Relaxed structures from a DFT study of interstitial H near the interface of amorphous HfO2 on amorphous Al2O3

They can include metastable forms and reference structures, such as a clean host or a free molecule. Learned potentials proposed many of the starting structures, and made any amorphous part.

A periodic cell (Al104HHf80O316, net moment 1 μB), relaxed in HSE06:
501
Lattice="11 11 0 -11 11 0 0 0 23.3476" pbc="T T T"
Al -3.179 16.732 0.009
Al 3.322 18.172 0.017
O 0.744 4.519 0.141
Hf 0.046 6.556 0.241
O 0.772 15.52 0.155
Hf 0.07 17.559 0.249
Hf 1.196 9.51 0.333
Hf 1.194 20.506 0.345
Hf -6.319 13.324 0.39
Hf 4.702 13.294 0.438
O -1.333 3.076 0.509
O 3.752 5.432 0.512
O -8.597 11.17 0.538
O 2.414 11.178 0.514
O -1.32 14.081 0.509
O 3.77 16.462 0.525
O -3.859 7.273 0.603
O 7.156 7.254 0.638
Hf -2.828 12.847 0.796
Hf 8.168 12.841 0.798
Hf -6.484 10.011 0.964
Hf 4.53 9.99 0.954
O 1.759 7.611 1.141
O -0.938 8.234 1.146
Hf 8.084 8.947 1.073
Hf -2.928 8.954 1.072
O -0.927 19.239 1.148
O 1.758 18.616 1.161
O -6.573 7.835 1.332
O 4.434 7.799 1.31
O -2.401 10.989 1.466
O 8.598 10.985 1.469
O -3.541 4.99 1.584
O -3.513 15.976 1.6
O 0.977 1.939 1.687
O 1.008 12.948 1.679
O -4.678 9.842 1.782
O 6.326 9.82 1.783
Hf -5.654 5.814 1.864
Hf 5.39 5.834 1.899
O -0.823 5.637 2.004
O 4.401 12.135 1.993
O -6.613 12.189 1.997
O 5.058 14.749 1.959
O -5.926 14.783 1.97
O -0.805 16.643 2.016
Hf 0.074 3.776 2.152
Hf 0.085 14.777 2.153
O 0.875 9.872 2.334
O 0.886 20.856 2.353
O -7.561 9.948 2.641
O 3.424 9.92 2.606
O -3.937 12.76 2.611
O 7.053 12.752 2.605
Hf 2.356 11.72 2.746
Hf -8.639 11.739 2.751
O 1.63 4.418 3.068
Hf 2.89 7.99 3.05
Hf -0.35 8.365 3.148
O 1.638 15.417 3.068
Hf 2.9 19.01 3.062
O -2.558 9.033 3.155
O 8.447 9.028 3.158
Hf -0.336 19.348 3.153
Hf -2.57 5.266 3.32
O 3.896 6.271 3.311
Hf -2.55 16.259 3.342
O 3.895 17.28 3.318
Hf -3.605 10.894 3.362
Hf 7.399 10.888 3.362
O -1.458 3.488 3.529
O -4.402 6.46 3.497
O -1.446 14.486 3.535
O -4.398 17.458 3.5
Hf -5.708 13.629 3.647
O 1.166 7.215 3.683
Hf 5.298 13.632 3.669
O 1.182 18.203 3.699
O -7.513 12.832 4.146
O 3.492 12.821 4.131
O -1.581 6.964 4.178
O -1.576 17.963 4.189
O -3.906 3.962 4.332
O -3.897 14.966 4.338
O -9.726 11.852 4.449
O 1.272 11.851 4.44
O -2.029 11.563 4.479
O 8.971 11.564 4.479
Hf 2.621 5.142 4.62
O -6.475 15.23 4.617
O 4.519 15.233 4.609
Hf 2.614 16.161 4.616
Hf -3.533 7.93 4.733
Hf 7.472 7.931 4.741
O -4.635 9.746 4.715
O 6.365 9.744 4.712
O -7.762 8.536 4.941
O 3.239 8.54 4.921
O -0.238 9.165 4.979
O -0.235 20.158 4.983
Hf -2.612 13.506 5.055
Hf 8.394 13.509 5.053
O -4.542 12.563 5.15
O 6.461 12.56 5.153
Hf -0.226 11.114 5.486
Hf 10.775 11.11 5.487
O 1.91 3.511 5.585
Hf -5.278 5.554 5.644
O 1.913 14.517 5.581
O -3.248 6.042 5.75
Hf -5.277 16.548 5.657
O -3.249 17.043 5.754
O -5.229 7.584 5.868
O 5.769 7.581 5.863
O 1.332 6.055 6.041
Hf -6.348 9.28 6.019
Hf 4.647 9.277 6.013
O -0.936 5.092 6.141
Hf -0.475 7.182 6.085
O -6.817 11.261 6.091
O 4.181 11.259 6.087
Hf -8.367 12.623 6.1
Hf 2.633 12.627 6.093
O -0.934 16.094 6.143
O 1.332 17.057 6.051
Hf -0.468 18.185 6.095
O -0.716 2.075 6.182
O -2.424 8.607 6.223
O 8.575 8.611 6.228
O -0.715 13.077 6.182
O 3.815 5.875 6.458
O 3.816 16.873 6.461
O -9.589 11.019 6.833
O 1.413 11.022 6.828
O -2.884 3.173 6.91
O -2.885 14.175 6.912
Hf 0.642 4.127 7.024
O -6.651 13.809 7.01
O 4.348 13.806 7.002
Hf 0.646 15.129 7.025
Hf -5.345 12.236 7.19
Hf 5.652 12.232 7.193
O 0.914 8.207 7.314
O 0.918 19.207 7.323
O -1.096 10.624 7.41
O 9.903 10.625 7.412
O -4.72 5 7.518
Hf -2.57 5.11 7.485
O -3.266 11.82 7.509
O 7.731 11.82 7.519
O -4.719 16.001 7.529
Hf -2.566 16.11 7.49
Hf -3.07 9.833 7.585
Hf 7.929 9.835 7.592
Hf 2.548 6.956 7.652
O -5.11 10.113 7.68
O 5.888 10.109 7.676
Hf 2.555 17.957 7.657
O 1.602 2.421 7.839
O -7.293 8.691 7.834
O 3.703 8.691 7.827
O 1.605 13.422 7.835
O -1.413 6.929 7.858
O -1.413 17.932 7.863
Hf -1.57 1.799 8.086
Hf -1.569 12.799 8.085
O -0.927 3.804 8.424
O 1.514 5.329 8.399
Hf 0.646 9.939 8.363
O -0.924 14.805 8.424
O 1.515 16.332 8.403
Hf 0.644 20.939 8.371
Hf -6.113 15.022 8.633
Hf 4.885 15.025 8.624
O -7.126 11.781 8.676
O 3.878 11.78 8.674
O -4.997 13.348 8.935
O 6.001 13.352 8.93
O 4.13 5.888 9.312
O 4.132 16.889 9.311
O -0.003 0.807 9.376
O -2.613 9.234 9.376
O 8.39 9.236 9.381
Hf -6.716 9.919 9.421
Hf 4.284 9.916 9.416
O -0.001 11.808 9.373
O -2.617 5.479 9.536
O -2.614 16.478 9.538
Hf -8.78 12.649 9.616
Hf 2.221 12.648 9.613
O 3.187 3.506 9.687
O -8.874 10.334 9.745
O 2.127 10.333 9.74
O 3.189 14.505 9.68
Hf -1.576 7.329 9.867
O 2.231 7.303 9.915
O -0.007 8.68 9.917
Hf -1.573 18.329 9.873
O 2.241 18.303 9.925
O -0.004 19.676 9.922
O -2.119 2.178 9.999
O -5.21 8.451 10.02
O 5.789 8.452 10.016
O -2.118 13.178 9.998
Hf 2.2 5.231 10.289
Hf 2.205 16.228 10.29
O -5.15 10.936 10.43
O 5.85 10.937 10.426
Hf -1.415 4.057 10.527
Hf -1.412 15.056 10.528
O 0.785 3.81 10.57
O 0.789 14.811 10.574
O -5.382 14.976 10.794
O 5.616 14.976 10.792
Hf -6.461 7.133 10.874
Hf 4.541 7.132 10.871
Hf -5.407 12.884 10.882
Hf 5.592 12.887 10.876
O -0.491 6.05 11.019
O -0.491 17.049 11.025
Hf -3.753 9.599 11.073
Hf 7.245 9.6 11.074
O -7.365 8.949 11.232
O 3.631 8.946 11.226
O 3.71 12.496 11.25
Hf -0.806 0.85 11.302
Hf 1.519 8.88 11.344
Hf -0.805 11.849 11.3
O -7.289 12.493 11.254
Hf 1.523 19.884 11.353
O -2.632 7.862 11.496
O -2.632 18.865 11.5
O 1.283 1.456 11.586
O 1.284 12.456 11.583
O -2.752 11.269 11.767
O 8.247 11.269 11.768
O -2.761 4.427 12.049
O 3.206 5.956 12.007
O -4.861 6.483 12.027
O 6.141 6.484 12.022
O -2.756 15.428 12.049
O 3.209 16.949 12.012
O -0.833 2.706 12.118
Al -4.49 4.739 12.059
O -0.008 10.117 12.105
O -0.832 13.704 12.115
Al -4.484 15.741 12.057
O -0.012 21.116 12.105
Al 0.87 3.182 12.231
Al 0.87 14.18 12.233
Al -8.265 12.212 12.735
Al 2.736 12.211 12.732
O -4.535 13.069 12.701
O 6.467 13.069 12.696
Al -0.261 6.267 12.774
O 1.109 7.443 12.825
Al -0.26 17.267 12.778
O 1.111 18.441 12.828
Al -3.519 7.315 12.975
O -4.166 9.08 13
O 6.828 9.081 12.999
Al -3.521 18.316 12.976
O 0.636 4.774 13.113
O 0.632 15.77 13.119
O -8.872 10.457 13.216
O 2.126 10.469 13.23
Al -2.885 12.32 13.327
Al 8.116 12.319 13.327
O 2.234 2.91 13.364
O 2.23 13.904 13.371
O -1.939 6.324 13.564
Al 2.733 6.608 13.628
O 4.249 11.644 13.643
O -1.939 17.326 13.569
Al 2.734 17.602 13.631
O -6.758 11.647 13.655
O -1.176 11.73 13.674
O 9.823 11.728 13.675
O -4.425 15.588 13.85
O -4.432 4.574 13.853
Al -10.663 10.664 13.871
Al 0.335 10.667 13.875
Al -2.641 4.53 13.968
O -7.468 8.19 13.999
O 3.528 8.199 13.999
Al -2.637 15.533 13.97
Al -5.376 12.54 14.199
Al 5.627 12.539 14.191
O -2.376 2.797 14.291
Al -7.427 10.016 14.263
Al 3.575 10.025 14.266
O -2.376 13.799 14.29
O 4.366 5.867 14.475
O -3.984 11.46 14.522
O 7.015 11.46 14.522
O 4.364 16.857 14.488
Al 1.511 4.084 14.68
O -4.256 7.295 14.738
O 6.743 7.3 14.738
Al -4.175 9.695 14.665
Al 6.825 9.694 14.665
Al 1.504 15.085 14.685
O 0.863 1.194 14.88
Al -0.783 2.108 14.903
O 0.853 12.194 14.899
Al -0.789 13.108 14.912
Al -6.115 7.524 15.02
Al 4.881 7.531 15.015
O 1.944 5.833 15.072
Al -5.621 15.613 15.123
Al 5.377 15.6 15.131
O 1.939 16.834 15.076
O -0.187 9.628 15.21
O -0.185 20.629 15.21
O -0.177 3.8 15.343
O -5.833 9.495 15.288
O 5.168 9.498 15.292
O -5.778 13.805 15.385
O 5.222 13.783 15.401
O -0.182 14.799 15.353
O -2.782 9.165 15.618
O 8.221 9.166 15.614
O -2.588 5.191 15.791
O -7.938 10.806 15.777
O 3.083 10.832 15.781
O -2.588 16.192 15.797
Al -2.8 7.286 15.88
Al -2.798 18.287 15.877
O 2.393 3.192 15.988
Al -8.813 12.341 16.034
Al 2.184 12.352 16.039
O 2.392 14.199 15.992
O -1.029 7.067 16.201
O -1.028 18.068 16.204
Al -1.686 10.406 16.346
Al 9.317 10.409 16.343
O -1.37 12.202 16.317
O 9.651 12.206 16.316
Al -0.767 5.172 16.43
Al -0.769 16.174 16.44
Al 0.042 8.444 16.501
Al 0.043 19.446 16.501
O -6.69 7.342 16.683
O 4.3 7.335 16.675
Al 2.259 6.25 16.808
Al 2.255 17.248 16.812
O -5.164 15.883 16.876
O 5.842 15.881 16.876
Al -6.659 10.31 16.994
Al 4.336 10.31 17.007
O 1.612 7.915 17.151
Al -5.498 13.408 17.155
Al 5.509 13.391 17.172
O 1.612 18.914 17.151
Al -3.374 4.663 17.33
O 0.711 5.496 17.348
O -5.707 11.735 17.313
Al -3.38 15.667 17.335
O 5.32 11.713 17.389
O 7.247 13.85 17.364
O -3.757 13.853 17.365
O 0.711 16.495 17.357
O -3.644 7.155 17.479
O -3.647 18.16 17.473
O -0.656 9.693 17.627
O -2.991 10.972 17.601
O 8.009 10.988 17.584
Al -2.497 12.651 17.561
Al 8.52 12.66 17.553
O -0.659 20.693 17.627
O -8.521 12.546 17.742
O 2.485 12.553 17.746
Al 2.525 3.383 17.78
Al -5.383 7.625 17.806
Al 5.611 7.616 17.797
Al 2.53 14.391 17.784
O -1.426 4.376 17.93
O 3.176 5.17 17.893
O -1.424 15.385 17.945
O 3.183 16.175 17.896
O -5.473 9.343 18.014
O 5.509 9.329 18.014
O -8.042 10.068 18.195
O 2.946 10.072 18.198
Al 4.885 4.982 18.447
O -6.598 14.17 18.411
O 4.404 14.171 18.41
Al 4.896 15.987 18.444
Al 2.108 8.656 18.683
Al -4.127 10.249 18.69
Al 6.836 10.293 18.656
Al 2.113 19.658 18.681
O 1.151 3.535 18.943
Al 0.151 5.046 19.027
O 1.161 14.544 18.953
Al 0.143 16.043 19.035
O -1.868 2.054 19.128
O -3.388 5.127 19.069
O -1.872 13.053 19.128
O -3.394 16.139 19.071
O -5.683 6.587 19.167
O 5.306 6.582 19.158
Al -0.308 10.38 19.228
Al -8.317 11.506 19.242
Al 2.684 11.513 19.244
Al -2.986 17.999 19.248
Al -0.311 21.374 19.228
Al -2.993 6.971 19.265
O -1.273 6.878 19.503
O -3.351 8.858 19.494
O 7.652 8.908 19.459
O -10.145 11.628 19.547
O -1.27 17.888 19.503
Al -2.185 3.842 19.579
O 0.857 11.635 19.553
Al -2.2 14.841 19.587
O 0.672 8.99 19.67
O 0.673 19.986 19.668
O 1.12 6.263 19.947
O 3.057 7.928 19.946
O 3.051 18.923 19.946
O 1.113 17.248 19.97
O -4.293 11.416 20.084
O 6.704 11.441 20.085
Al 0.997 2.3 20.195
Al 1.002 13.307 20.2
O -8.253 12.992 20.275
O 2.755 12.999 20.28
O 5.352 15.446 20.262
O -5.67 15.454 20.281
Al 0.004 7.555 20.449
O -1.552 10.786 20.38
O 9.455 10.791 20.39
Al -7.027 14.212 20.385
Al 3.977 14.223 20.384
O -0.742 4.24 20.541
O -7.22 10.643 20.526
O 3.785 10.656 20.525
Al -2.746 12.286 20.521
Al 8.267 12.284 20.523
Al 0.007 18.556 20.457
O -0.748 15.221 20.55
Al 2.693 6.311 20.767
O -3.2 14.035 20.834
Al 2.69 17.318 20.781
O 7.838 14.044 20.855
O -3.738 18.042 20.949
Al -5.274 6.101 20.973
Al 5.754 6.112 20.951
O -3.737 6.994 20.991
O 2.944 4.527 21.088
Al -7.02 8.897 21.138
Al 3.987 8.904 21.127
O 2.989 15.544 21.122
Al -3.752 8.732 21.202
Al 7.258 8.772 21.166
Al -5.72 11.315 21.239
Al 5.284 11.325 21.244
O -5.921 13.226 21.379
O 5.07 13.258 21.415
O -5.336 9.385 21.535
O 5.666 9.394 21.527
Al -4.635 14.509 21.647
Al 6.388 14.501 21.635
O -6.673 6.978 21.71
O 4.334 6.957 21.705
O 0.459 2.415 21.9
O 0.498 13.426 21.913
Al -1.457 10.643 22.124
Al 9.544 10.644 22.133
O 0.071 8.077 22.16
O 0.079 19.087 22.166
Al -0.637 3.875 22.347
O -2.512 12.03 22.298
O 8.475 12.021 22.302
O -4.598 5.109 22.395
O 1.948 6.343 22.418
O -2.611 9.327 22.424
O 8.389 9.325 22.422
Al -0.609 14.879 22.357
O -4.496 16.141 22.35
O 1.951 17.357 22.43
O -1.561 5.542 22.723
O -1.526 16.55 22.729
O -7.873 8.98 22.78
O 3.137 8.976 22.769
Al 2.475 4.539 22.857
O -10.927 10.962 22.895
O 0.076 10.951 22.878
Al 2.521 15.58 22.897
O -5.852 11.415 23.018
O 5.174 11.407 23.022
H -6.37 15.38 23.029
O 2.773 2.781 23.215
O 2.841 13.819 23.231
Al 1.321 1.555 23.288
Al -3.226 5.738 23.328
Al 3.316 7.168 23.338
Al 1.365 12.578 23.286
O -4.369 13.73 23.288
O 6.624 13.737 23.293

A periodic cell (Al104HHf80O316, charge -1), relaxed in HSE06:
501
Lattice="11 11 0 -11 11 0 0 0 23.3476" pbc="T T T"
Al -3.287 5.708 0.01
Al 3.294 18.265 0.037
O 0.755 4.591 0.118
H 6.184 9.192 0.131
Al -3.227 16.634 0.067
Hf -0.035 6.626 0.197
O 0.775 15.579 0.158
Hf -0.023 17.637 0.259
O 2.433 11.459 0.42
Hf -6.259 13.305 0.44
Hf 4.75 13.276 0.437
Hf 1.19 20.628 0.36
O 3.846 5.499 0.523
Hf 1.38 9.735 0.525
O -8.603 11.279 0.475
O -1.279 14.055 0.545
O -1.286 3.013 0.551
O -4.052 7.218 0.634
O 3.755 16.583 0.568
O 7.041 7.087 0.793
Hf -2.8 12.82 0.798
Hf 8.178 12.801 0.802
Hf 4.707 10.025 1.025
Hf -6.512 10.053 1.015
Hf -3.046 8.911 1.113
Hf 7.805 8.939 1.147
O -1.219 8.052 1.196
O 1.658 18.708 1.173
O -1.126 19.18 1.176
O 1.369 7.798 1.361
O 4.401 7.801 1.406
O -6.636 7.908 1.381
O -2.488 10.947 1.448
O 8.409 10.924 1.489
O -3.563 4.993 1.626
O 1.054 2.033 1.691
O 1.111 13.104 1.723
O -3.522 15.848 1.651
Hf 5.418 5.822 1.906
Hf -5.642 5.885 1.863
O -4.764 9.83 1.905
O 5.054 14.76 1.938
O -0.841 5.621 2.038
O -6.606 12.121 1.979
O 4.459 12.088 2.003
O -5.932 14.736 1.967
O -0.868 16.637 2.019
Hf 0.074 3.829 2.169
Hf 0.077 14.857 2.197
O 3.064 9.894 2.256
O 0.712 21.028 2.291
O 6.157 9.795 2.371
O 0.576 10.123 2.355
O -7.74 9.961 2.6
O -3.929 12.767 2.604
O 7.09 12.794 2.618
Hf -8.641 11.811 2.767
Hf 2.381 11.822 2.752
Hf -0.255 8.338 3.024
O 1.644 4.473 3.072
Hf 2.95 7.978 3.061
O 1.614 15.534 3.119
Hf 2.849 19.008 3.093
Hf -0.43 19.499 3.108
O -2.584 9.066 3.178
O 8.416 9.081 3.244
Hf -2.545 5.302 3.332
O 3.887 17.302 3.34
O 3.949 6.266 3.377
Hf -3.601 10.903 3.392
Hf -2.55 16.266 3.367
O -4.394 6.499 3.522
Hf 7.397 10.965 3.542
O -4.361 17.465 3.544
O -1.422 3.527 3.564
O -1.43 14.49 3.561
Hf -5.648 13.657 3.689
Hf 5.37 13.679 3.653
O 1.087 18.363 3.732
O 1.277 7.254 3.857
O -7.451 12.835 4.147
O 3.556 12.848 4.126
O -1.541 7.002 4.151
O -1.562 17.989 4.171
O -3.884 3.986 4.354
O -3.896 14.95 4.367
O -1.991 11.573 4.471
O 9.075 11.667 4.467
O -9.68 11.921 4.47
O 1.337 11.887 4.466
Hf 2.629 5.168 4.637
O -6.46 15.229 4.646
O 4.581 15.253 4.623
Hf -3.485 7.958 4.743
O 3.497 8.837 4.72
Hf 2.692 16.128 4.658
Hf 7.567 7.928 4.811
O -4.582 9.773 4.804
O -7.713 8.57 4.935
O -0.204 9.139 4.927
O -0.27 20.252 4.976
Hf -2.544 2.575 5.072
O 6.531 12.541 5.094
Hf -2.558 13.502 5.063
O -4.496 12.544 5.154
O 6.76 9.857 5.271
Hf -0.187 11.07 5.435
Hf 10.822 11.163 5.495
O 1.95 3.517 5.593
O 1.958 14.491 5.587
Hf -5.258 16.569 5.633
Hf -5.225 5.583 5.657
O -3.199 6.056 5.739
O -3.213 17.013 5.745
O -5.177 7.602 5.909
O 5.816 7.606 5.859
Hf -0.421 7.196 6.03
Hf -6.311 9.284 6.048
O 1.389 17.042 6.038
Hf -0.408 18.179 6.027
O -0.923 5.072 6.107
O 1.342 6.016 6.098
Hf 4.73 9.3 6.131
O -6.778 11.268 6.113
O 4.251 11.287 6.106
Hf -8.315 12.644 6.122
Hf 2.665 12.612 6.102
O -0.898 16.049 6.063
O -0.662 2.143 6.227
O -2.361 8.592 6.239
O -0.678 13.062 6.172
O -2.259 19.429 6.335
O 3.829 5.969 6.424
O 3.864 16.883 6.481
O -9.553 11.042 6.845
O 1.455 11 6.807
O -2.881 3.191 6.933
O -2.856 14.155 6.923
Hf 0.647 4.114 7.018
O -6.609 13.809 7.026
O 4.4 13.836 7.007
Hf 0.665 15.123 7.002
Hf -5.298 12.235 7.2
Hf 5.684 12.263 7.226
O 0.97 8.212 7.292
O 0.959 19.229 7.278
Hf 7.908 9.844 7.424
O -1.054 10.614 7.378
O 9.9 10.648 7.379
O -4.677 5.036 7.537
Hf -2.525 5.134 7.485
O -3.223 11.81 7.509
O 7.744 11.841 7.494
O -4.706 16.001 7.504
Hf -2.517 16.09 7.461
Hf -3.04 9.828 7.573
Hf 2.556 6.931 7.7
O -5.082 10.123 7.716
Hf 2.568 17.959 7.661
O -1.336 6.917 7.846
O -7.264 8.686 7.848
O 3.706 8.701 7.834
O 5.87 10.163 7.818
O 1.625 13.406 7.83
O 1.646 2.43 7.851
O -1.231 17.779 7.864
Hf -1.567 1.804 8.095
Hf -1.518 12.783 8.07
Hf 0.68 9.939 8.348
Hf 0.641 20.943 8.345
O -0.913 3.82 8.433
O 1.527 5.306 8.43
O -0.889 14.8 8.408
O 1.568 16.302 8.381
Hf 4.915 15.057 8.626
O -7.1 11.787 8.703
O 3.893 11.824 8.704
Hf -6.059 15.021 8.651
O -4.955 13.335 8.949
O 6.026 13.375 8.954
O 8.325 9.176 9.242
O 4.148 5.88 9.305
O 4.143 16.912 9.32
O -0.001 0.808 9.366
O -2.584 9.234 9.366
Hf -6.702 9.918 9.428
Hf 4.296 9.951 9.448
O 0.015 11.8 9.368
O -2.593 5.499 9.536
O -2.627 16.467 9.508
Hf -8.766 12.645 9.623
Hf 2.22 12.674 9.629
O 3.228 3.493 9.698
O -8.874 10.326 9.73
O 2.141 10.35 9.743
O 3.219 14.515 9.682
Hf -1.57 18.324 9.804
Hf -1.541 7.33 9.852
O 2.278 7.291 9.938
O 0.033 8.672 9.902
O 2.193 18.297 9.899
O -0.028 19.698 9.892
O -2.103 2.189 10.001
O -5.19 8.454 10.032
O 5.769 8.462 10.025
O -2.087 13.176 9.981
Hf 2.228 5.197 10.302
Hf 2.209 16.233 10.281
Hf -1.395 4.063 10.525
O -5.147 10.927 10.462
O 5.826 10.948 10.501
Hf -1.412 15.062 10.508
O 0.811 3.783 10.571
O 0.81 14.795 10.562
O -5.366 14.97 10.789
O 5.617 15.003 10.799
Hf -6.433 7.13 10.886
Hf 4.519 7.146 10.871
Hf -5.411 12.874 10.888
Hf 5.558 12.906 10.886
O -0.465 6.043 11.012
Hf 7.268 9.591 11.004
O -0.493 17.048 10.993
Hf -3.728 9.596 11.068
O -7.372 8.93 11.217
Hf -0.798 0.851 11.296
O 3.626 8.961 11.252
Hf -0.806 11.863 11.293
O -7.29 12.483 11.272
O 3.683 12.513 11.281
Hf 1.511 19.873 11.321
Hf 1.523 8.896 11.359
O -2.622 18.863 11.449
O -2.599 7.865 11.492
O 1.286 1.444 11.592
O 1.266 12.455 11.601
O 8.261 11.261 11.732
O -2.752 11.282 11.759
O -2.747 4.425 12.039
O 3.22 5.937 12.021
O -4.835 6.495 12.025
O 6.139 6.493 12.006
O -2.756 15.433 12.033
Al -4.482 15.756 12.045
O 3.211 16.963 12.004
O -0.825 2.707 12.118
Al -4.471 4.751 12.053
O -0.024 10.114 12.098
O -0.839 13.722 12.107
O -0.008 21.108 12.093
Al 0.877 3.169 12.236
Al 0.861 14.191 12.234
Al -8.268 12.201 12.748
O -4.544 13.062 12.705
O 6.45 13.059 12.692
Al -0.268 17.272 12.749
Al -0.248 6.263 12.767
O 1.114 7.442 12.823
Al 2.713 12.215 12.757
O 1.106 18.441 12.811
Al -3.512 18.331 12.939
Al -3.49 7.32 12.973
O -4.138 9.083 12.997
O 6.859 9.087 12.957
O 0.65 4.769 13.105
O 0.627 15.782 13.109
O -8.878 10.46 13.229
O 2.11 10.456 13.222
Al -2.891 12.322 13.322
Al 8.104 12.303 13.303
O 2.232 2.897 13.376
O 2.216 13.915 13.376
O -1.943 17.335 13.545
O -1.925 6.315 13.556
Al 2.735 6.598 13.633
Al 2.726 17.608 13.625
O -6.764 11.642 13.676
O -1.179 11.739 13.664
O 4.21 11.655 13.686
O 9.817 11.721 13.658
O -4.419 4.593 13.839
O -4.427 15.596 13.835
Al 0.321 10.663 13.869
Al 0.331 21.656 13.865
Al -2.632 4.522 13.958
O -7.478 8.194 13.999
O 3.513 8.19 14.003
Al -2.64 15.537 13.954
Al -5.379 12.535 14.209
Al 5.617 12.529 14.2
O -2.389 2.785 14.273
Al -7.438 10.015 14.277
Al 3.555 10.013 14.274
O -2.38 13.803 14.282
O 4.363 5.872 14.49
O 7.011 11.446 14.499
O -3.982 11.458 14.522
O 4.366 16.872 14.473
Al 6.823 9.678 14.633
Al 1.502 4.074 14.682
O -4.253 7.299 14.731
O 6.742 7.314 14.716
Al -4.178 9.693 14.664
Al 1.505 15.08 14.688
O 0.842 1.186 14.892
Al -0.803 2.096 14.897
O 0.848 12.187 14.894
Al -0.795 13.107 14.907
Al -6.119 7.534 15.017
Al 4.88 7.541 15.016
O 1.932 5.826 15.073
Al -5.616 15.617 15.116
Al 5.38 15.615 15.107
O 1.941 16.83 15.073
O -0.205 9.625 15.205
O -0.196 20.623 15.201
O -0.195 3.795 15.325
O -5.835 9.491 15.285
O 5.163 9.495 15.262
O -0.185 14.798 15.344
O -5.778 13.816 15.374
O 5.215 13.817 15.358
O -2.793 9.164 15.628
O 8.212 9.161 15.604
O -2.6 5.181 15.784
O -7.96 10.792 15.793
O 3.019 10.765 15.799
O -2.596 16.191 15.784
Al -2.817 7.287 15.888
Al -2.807 18.286 15.865
O 2.375 3.182 15.993
Al -8.835 12.332 16.048
O 2.382 14.179 15.998
Al 2.171 12.324 16.052
O -1.045 7.066 16.195
O -1.038 18.068 16.195
Al -1.695 10.403 16.349
Al 9.301 10.4 16.339
O -1.389 12.199 16.307
O 9.613 12.196 16.305
Al -0.793 5.157 16.422
Al -0.781 16.169 16.428
Al 0.028 8.444 16.499
Al 0.033 19.447 16.496
O -6.697 7.351 16.68
O 4.323 7.37 16.682
Al 2.217 6.24 16.808
Al 2.24 17.25 16.811
O -5.162 15.872 16.871
O 5.832 15.862 16.864
Al -6.676 10.322 17.014
Al 4.322 10.301 17.009
Al -5.511 13.424 17.149
Al 5.472 13.416 17.132
O 1.605 18.923 17.148
O 1.599 7.912 17.159
O 5.236 11.751 17.238
Al -3.382 4.61 17.31
O 0.679 5.489 17.341
O -5.732 11.753 17.275
O 7.222 13.818 17.345
Al -3.376 15.652 17.331
O 0.69 16.51 17.349
O -3.763 13.841 17.373
O -3.676 7.151 17.471
O -3.641 18.143 17.472
O -0.655 9.702 17.627
O -3 10.96 17.611
O 7.996 10.954 17.592
Al -2.504 12.638 17.567
Al 8.488 12.63 17.558
O -0.658 20.703 17.624
Al 2.518 3.382 17.784
Al -5.405 7.634 17.815
Al 5.625 7.632 17.807
O -8.553 12.547 17.757
O 2.429 12.544 17.763
Al 2.507 14.384 17.792
O -1.449 4.312 17.903
O 3.161 5.179 17.873
O -1.444 15.356 17.923
O 3.168 16.175 17.883
O -5.481 9.357 18.033
O 5.543 9.356 18.019
O -8.059 10.09 18.22
O 2.948 10.077 18.242
Al 4.866 4.987 18.427
O -6.623 14.178 18.396
O 4.379 14.169 18.4
Al 4.881 15.978 18.433
Al 2.087 8.663 18.694
Al -4.108 10.222 18.718
Al 6.905 10.22 18.721
Al 2.087 19.676 18.678
O 1.143 3.551 18.941
O 1.126 14.566 18.944
Al 0.112 5.044 19.017
O -3.411 5.079 19.042
Al 0.117 16.083 19.034
O -1.879 2.023 19.128
O 5.306 6.576 19.149
O -1.849 13.018 19.13
O -3.392 16.107 19.076
O -5.706 6.579 19.165
Al -3.017 6.909 19.23
Al -0.324 10.37 19.248
Al -2.969 17.946 19.248
Al -0.332 21.383 19.241
O -1.275 6.732 19.334
Al -8.344 11.535 19.268
Al 2.644 11.539 19.276
O -3.336 8.809 19.488
O 7.734 8.837 19.477
O -1.239 17.776 19.456
Al -2.194 3.808 19.571
O -10.173 11.646 19.582
O 0.82 11.643 19.596
Al -2.187 14.807 19.578
O 0.622 8.945 19.66
O 0.64 19.979 19.663
O -7.961 7.964 19.943
O 1.115 6.229 19.964
O 3.02 7.96 19.985
O 6.703 11.484 20.031
O 1.124 17.262 19.965
O -4.295 11.426 20.086
Al 0.958 2.336 20.21
Al 0.952 13.343 20.21
Al -0.085 7.475 20.343
O -8.282 13.041 20.293
O 2.711 13.06 20.283
O -5.674 15.437 20.258
O 5.346 15.437 20.253
O -1.605 10.716 20.375
O 9.41 10.75 20.393
Al -7.065 14.26 20.434
Al 3.951 14.255 20.415
Al -0.019 18.538 20.438
O -0.745 4.187 20.543
O -7.244 10.695 20.547
Al -2.718 12.247 20.533
Al 8.265 12.266 20.535
O 3.713 10.733 20.578
O -0.741 15.181 20.562
Al 2.657 6.372 20.82
O -3.186 13.998 20.821
Al 2.687 17.373 20.787
Al 5.758 6.08 20.94
O 7.837 14.028 20.863
Al -5.311 6.091 20.982
O -3.744 6.94 20.969
O -3.725 17.982 20.956
Al -7.041 8.934 21.135
Al 3.964 8.978 21.116
O 2.996 15.614 21.136
O 2.967 4.611 21.171
Al -3.785 8.677 21.186
Al 7.244 8.71 21.179
O 5.666 9.434 21.213
Al -5.715 11.313 21.246
Al 5.295 11.323 21.207
O -5.351 9.389 21.448
O -5.96 13.268 21.44
O 5.048 13.266 21.437
Al -4.611 14.481 21.619
Al 6.384 14.494 21.63
O -6.68 7.022 21.711
O 4.402 7.004 21.678
O 0.501 2.441 21.942
O -0.291 7.809 22.014
O 0.521 13.448 21.96
Al -1.511 10.509 22.126
Al 9.461 10.532 22.142
O -0.052 19.049 22.13
O -2.45 11.999 22.302
O 8.441 11.965 22.308
Al -0.649 3.881 22.384
O -4.657 5.09 22.407
Al -0.616 14.9 22.393
O -4.557 16.082 22.371
O 1.945 17.454 22.436
O 2.02 6.524 22.527
O 8.324 9.231 22.468
O -2.749 9.291 22.462
O -1.646 5.433 22.774
O -7.869 9.041 22.786
O 3.248 9.01 22.83
O 0.036 10.591 22.814
O -1.582 16.506 22.753
Al 2.528 4.676 22.949
Al 2.537 15.728 22.915
O -0.022 21.88 22.863
O -5.795 11.391 23.027
O 5.265 11.384 23.005
O 2.952 14.012 23.246
Al 1.449 1.736 23.307
O 2.885 2.914 23.256
Al 3.551 7.201 23.278
Al 1.534 12.908 23.327
O -4.34 13.713 23.275
O 6.652 13.738 23.3
